Relaxed structures: Pnnm FeAs2(010) on C2/m In2Si2O7(110)

5 cells of FeAs2(010) on 3 of In2Si2O7(110), with [102] along [1-1-2]; the film is strained by +3.7% and −2.2% in the plane and −0.2% along its normal. The learned potential PET-MAD placed the film on the substrate, for up to three pairs of terminations. DFT then relaxed up to 6 Å on each side of the interface, with the rest of the substrate held and the rest of the film rigid, and the same atoms of each slab alone.

The interface (80 As, 40 Fe, 24 In, 84 O and 24 Si atoms), relaxed in r2SCAN+rVV10:
252
Lattice="-5.4384 5.3919 0 -8.674 -5.3919 0 0 0 57.6" pbc="T T F"
O -9.093 -2.755 7.011
O -9.827 2.636 7.011
O -5.123 2.636 7.011
O -11.467 0.377 7.233
O -6.763 0.377 7.233
O -2.059 0.377 7.233
In -12.407 -1.392 7.697
In -7.703 -1.392 7.697
In -2.999 -1.392 7.697
Si -9.989 -3.75 7.95
Si -10.723 1.642 7.95
Si -6.019 1.642 7.95
O -11.091 -2.751 8.704
O -6.386 -2.751 8.704
O -7.121 2.641 8.704
O -9.026 -4.336 9.132
O -9.761 1.056 9.132
O -5.056 1.056 9.132
O -8.363 -1.128 9.657
O -3.659 -1.128 9.657
O -4.393 4.264 9.657
Si -13.943 0.081 10.313
Si -9.239 0.081 10.313
Si -4.534 0.081 10.313
In -11.613 -2.403 10.769
In -6.908 -2.403 10.769
In -7.643 2.989 10.769
O -10.507 -0.567 11.098
O -5.803 -0.567 11.098
O -1.099 -0.567 11.098
O -7.607 -4.342 11.273
O -8.342 1.05 11.273
O -3.638 1.05 11.273
O -10.192 -3.159 12.322
O -5.488 -3.159 12.322
O -8.075 -1.479 12.329
O -3.371 -1.479 12.329
O -6.222 2.233 12.322
O -4.106 3.912 12.329
In -11.611 0.275 12.757
In -6.907 0.275 12.757
In -2.203 0.275 12.757
Si -9.27 -2.14 13.208
Si -4.566 -2.14 13.208
Si -5.3 3.252 13.208
O -10.192 -1.007 13.94
O -5.488 -1.007 13.94
O -6.222 4.385 13.94
O -8.525 -2.998 14.35
O -9.259 2.394 14.35
O -4.555 2.394 14.35
O -12.296 0.402 14.759
O -7.592 0.402 14.759
O -2.888 0.402 14.759
Si -7.78 -3.857 15.492
Si -8.514 1.535 15.492
Si -3.81 1.535 15.492
In -10.877 -0.88 15.942
In -6.173 -0.88 15.942
In -1.469 -0.88 15.942
O -8.974 -4.517 16.37
O -6.857 -2.838 16.377
O -9.708 0.875 16.37
O -5.004 0.875 16.37
O -7.592 2.554 16.377
O -2.888 2.554 16.377
O -9.458 -1.66 17.502
O -4.754 -1.66 17.502
O -12.045 0.02 17.508
O -7.341 0.02 17.508
O -2.637 0.02 17.508
O -5.488 3.732 17.502
In -10.143 -3.618 17.937
In -10.877 1.774 17.937
In -6.173 1.774 17.937
Si -13.24 -0.641 18.387
Si -8.536 -0.641 18.387
Si -3.831 -0.641 18.387
O -8.723 -4.899 19.119
O -9.458 0.493 19.119
O -4.754 0.493 19.119
O -12.495 -1.499 19.529
O -7.79 -1.499 19.529
O -3.086 -1.499 19.529
O -6.123 -3.491 19.939
O -6.857 1.901 19.939
O -2.153 1.901 19.939
Si -7.045 -2.357 20.671
Si -7.78 3.035 20.671
Si -3.076 3.034 20.671
In -10.143 0.619 21.121
In -5.438 0.619 21.121
In -0.734 0.619 21.121
O -8.24 -3.018 21.55
O -8.974 2.374 21.55
O -4.27 2.374 21.55
O -10.827 -1.339 21.556
O -6.123 -1.339 21.556
O -6.857 4.053 21.556
O -3.939 -0.178 22.512
O -13.454 -0.08 22.597
O -8.797 -0.08 22.693
O -11.262 1.516 22.717
O -1.762 1.431 22.822
O -6.587 1.458 22.826
In -5.394 3.283 23.026
In -9.397 -2.058 23.137
In -4.685 -2.09 23.137
Si -3.001 0.659 23.548
Si -12.555 0.936 23.512
Si -7.921 0.951 23.642
O -7.789 -3.108 24.207
O -3.835 1.86 24.242
O -8.769 2.137 24.377
O -2.538 -0.505 24.62
O -11.975 -0.178 24.555
O -7.482 -0.084 24.824
O -5.785 3.386 25.02
O -5.215 -1.395 25.087
O -9.994 -1.599 25.361
O -9.137 -4.819 25.616
Si -6.686 4.611 25.622
Si -11.205 -0.605 25.884
Si -6.392 -0.607 25.856
In -8.523 -2.954 26.219
In -4.315 2.246 26.161
In -3.795 -2.31 26.595
O -10.911 0.838 26.649
O -5.792 0.767 26.62
O -7.094 -1.536 26.999
O -12.162 -1.408 26.951
O -7.16 3.945 27.024
As -2.917 0.885 28.193
As -8.423 0.82 28.284
As -8.6 -4.469 28.373
As -5.64 0.701 28.533
As -11.143 0.8 28.481
Fe -1.488 -0.794 28.944
Fe -12.57 -0.849 29.01
Fe -7.091 -0.922 29.087
Fe -4.214 -0.936 29.09
Fe -9.79 -0.87 29.221
As -11.347 -2.645 29.833
As -8.279 2.749 29.844
As -5.505 2.898 29.776
As -5.671 -2.555 29.875
As -8.502 -2.65 29.952
As -12.653 0.032 31.197
As -7.018 0.031 31.231
As -4.156 0.029 31.214
As -1.362 0.059 31.158
As -9.79 0.044 31.279
Fe -5.53 1.775 31.948
Fe -8.548 -3.619 32.039
Fe -11.173 1.76 31.976
Fe -8.331 1.796 32.018
Fe -2.712 1.775 31.993
As -9.917 -1.917 32.848
As -7.088 -1.905 32.838
As -4.259 -1.892 32.831
As -6.88 3.52 32.796
As -4.061 3.497 32.807
As -8.601 -4.577 34.155
As -11.217 0.815 34.155
As -8.395 0.815 34.155
As -5.572 0.815 34.155
As -2.75 0.815 34.155
Fe -12.686 -0.914 34.967
Fe -9.864 -0.914 34.967
Fe -7.041 -0.914 34.967
Fe -4.219 -0.914 34.967
Fe -6.835 4.478 34.967
As -11.338 -2.647 35.778
As -8.516 -2.647 35.778
As -5.693 -2.647 35.778
As -8.309 2.745 35.778
As -5.487 2.745 35.778
As -12.642 0.05 37.125
As -9.819 0.05 37.125
As -6.997 0.05 37.125
As -4.175 0.05 37.125
As -1.352 0.05 37.125
Fe -8.558 -3.613 37.937
Fe -11.174 1.779 37.937
Fe -8.351 1.779 37.937
Fe -5.529 1.779 37.937
Fe -2.707 1.779 37.937
As -9.906 -1.879 38.748
As -7.084 -1.879 38.748
As -4.261 -1.879 38.748
As -6.877 3.513 38.748
As -4.054 3.513 38.748
As -8.601 -4.577 40.097
As -11.217 0.815 40.097
As -8.395 0.815 40.097
As -5.572 0.815 40.097
As -2.75 0.815 40.097
Fe -12.686 -0.914 40.908
Fe -9.864 -0.914 40.908
Fe -7.041 -0.914 40.908
Fe -4.219 -0.914 40.908
Fe -6.835 4.478 40.908
As -11.338 -2.647 41.72
As -8.516 -2.647 41.72
As -5.693 -2.647 41.72
As -8.309 2.745 41.72
As -5.487 2.745 41.72
As -12.642 0.05 43.066
As -9.819 0.05 43.066
As -6.997 0.05 43.066
As -4.175 0.05 43.066
As -1.352 0.05 43.066
Fe -8.558 -3.613 43.878
Fe -11.174 1.779 43.878
Fe -8.351 1.779 43.878
Fe -5.529 1.779 43.878
Fe -2.707 1.779 43.878
As -9.906 -1.879 44.69
As -7.084 -1.879 44.69
As -4.261 -1.879 44.69
As -6.877 3.513 44.69
As -4.054 3.513 44.69
As -8.604 -4.595 46.016
As -11.22 0.797 46.016
As -8.397 0.797 46.016
As -5.575 0.797 46.016
As -2.752 0.797 46.016
Fe -12.685 -0.912 46.825
Fe -9.862 -0.912 46.825
Fe -7.04 -0.912 46.825
Fe -4.217 -0.912 46.825
Fe -6.833 4.48 46.825
As -11.331 -2.641 47.597
As -8.508 -2.641 47.597
As -5.686 -2.641 47.597
As -8.302 2.751 47.597
As -5.479 2.751 47.597
As -12.652 0.074 49.003
As -9.829 0.074 49.003
As -7.007 0.074 49.003
As -4.185 0.074 49.003
As -1.362 0.074 49.003
Fe -8.566 -3.543 49.667
Fe -5.744 -3.543 49.667
Fe -8.36 1.849 49.667
Fe -5.537 1.849 49.667
Fe -2.715 1.849 49.667
As -9.951 -1.922 50.604
As -7.129 -1.922 50.604
As -4.306 -1.922 50.604
As -6.922 3.47 50.604
As -4.1 3.47 50.604

The strained slab of Pnnm FeAs2(010) alone (80 As and 40 Fe atoms), relaxed in r2SCAN+rVV10:
120
Lattice="-5.4384 5.3919 0 -8.674 -5.3919 0 0 0 35.84" pbc="T T F"
As -8.691 -4.498 6.662
As -11.307 0.894 6.661
As -8.485 0.894 6.662
As -5.663 0.894 6.661
As -2.84 0.894 6.662
Fe -12.732 -0.715 7.671
Fe -9.91 -0.715 7.671
Fe -7.087 -0.715 7.671
Fe -4.265 -0.715 7.671
Fe -1.442 -0.715 7.671
As -11.388 -2.525 8.295
As -8.565 -2.525 8.295
As -5.743 -2.525 8.295
As -8.359 2.867 8.295
As -5.536 2.867 8.295
As -12.683 0.21 9.709
As -9.86 0.21 9.709
As -7.038 0.211 9.709
As -4.215 0.21 9.709
As -1.393 0.21 9.709
Fe -8.607 -3.461 10.497
Fe -5.785 -3.461 10.497
Fe -8.4 1.931 10.497
Fe -5.578 1.931 10.497
Fe -2.756 1.931 10.497
As -9.963 -1.739 11.307
As -7.141 -1.738 11.307
As -4.318 -1.738 11.307
As -6.934 3.653 11.307
As -4.112 3.653 11.307
As -8.652 -4.423 12.651
As -11.268 0.969 12.651
As -8.445 0.969 12.651
As -5.623 0.969 12.651
As -2.8 0.969 12.651
Fe -12.737 -0.759 13.462
Fe -9.914 -0.759 13.462
Fe -7.092 -0.759 13.462
Fe -4.269 -0.759 13.462
Fe -1.447 -0.759 13.462
As -11.389 -2.493 14.274
As -8.566 -2.493 14.274
As -5.744 -2.493 14.274
As -8.36 2.899 14.274
As -5.537 2.899 14.274
As -12.693 0.204 15.62
As -9.87 0.204 15.62
As -7.048 0.204 15.62
As -4.225 0.204 15.62
As -1.403 0.204 15.62
Fe -8.609 -3.459 16.432
Fe -5.786 -3.459 16.432
Fe -8.402 1.933 16.432
Fe -5.58 1.933 16.432
Fe -2.757 1.933 16.432
As -9.957 -1.725 17.244
As -7.134 -1.725 17.244
As -4.312 -1.725 17.244
As -6.928 3.667 17.244
As -4.105 3.667 17.244
As -8.652 -4.423 18.593
As -11.268 0.969 18.593
As -8.445 0.969 18.593
As -5.623 0.969 18.593
As -2.8 0.969 18.593
Fe -12.737 -0.759 19.404
Fe -9.914 -0.759 19.404
Fe -7.092 -0.759 19.404
Fe -4.269 -0.759 19.404
Fe -1.447 -0.759 19.404
As -11.389 -2.493 20.215
As -8.566 -2.493 20.215
As -5.744 -2.493 20.215
As -8.36 2.899 20.215
As -5.537 2.899 20.215
As -12.693 0.204 21.562
As -9.87 0.204 21.562
As -7.048 0.204 21.562
As -4.225 0.204 21.562
As -1.403 0.204 21.562
Fe -8.609 -3.459 22.374
Fe -5.786 -3.459 22.374
Fe -8.402 1.933 22.374
Fe -5.58 1.933 22.374
Fe -2.757 1.933 22.374
As -9.957 -1.725 23.186
As -7.134 -1.725 23.186
As -4.312 -1.725 23.186
As -6.928 3.667 23.186
As -4.105 3.667 23.186
As -8.655 -4.441 24.512
As -11.27 0.951 24.512
As -8.448 0.951 24.512
As -5.626 0.951 24.512
As -2.803 0.951 24.512
Fe -12.735 -0.757 25.321
Fe -9.913 -0.757 25.321
Fe -7.09 -0.757 25.321
Fe -4.268 -0.757 25.321
Fe -1.445 -0.757 25.321
As -11.381 -2.486 26.093
As -8.559 -2.486 26.093
As -5.736 -2.486 26.093
As -8.352 2.906 26.093
As -5.53 2.906 26.093
As -12.703 0.229 27.498
As -9.88 0.229 27.498
As -7.058 0.229 27.498
As -4.235 0.229 27.498
As -1.413 0.229 27.498
Fe -8.617 -3.389 28.163
Fe -5.794 -3.389 28.163
Fe -8.41 2.003 28.163
Fe -5.588 2.003 28.163
Fe -2.765 2.003 28.163
As -10.002 -1.767 29.1
As -7.179 -1.767 29.1
As -4.357 -1.767 29.1
As -6.973 3.625 29.1
As -4.15 3.625 29.1
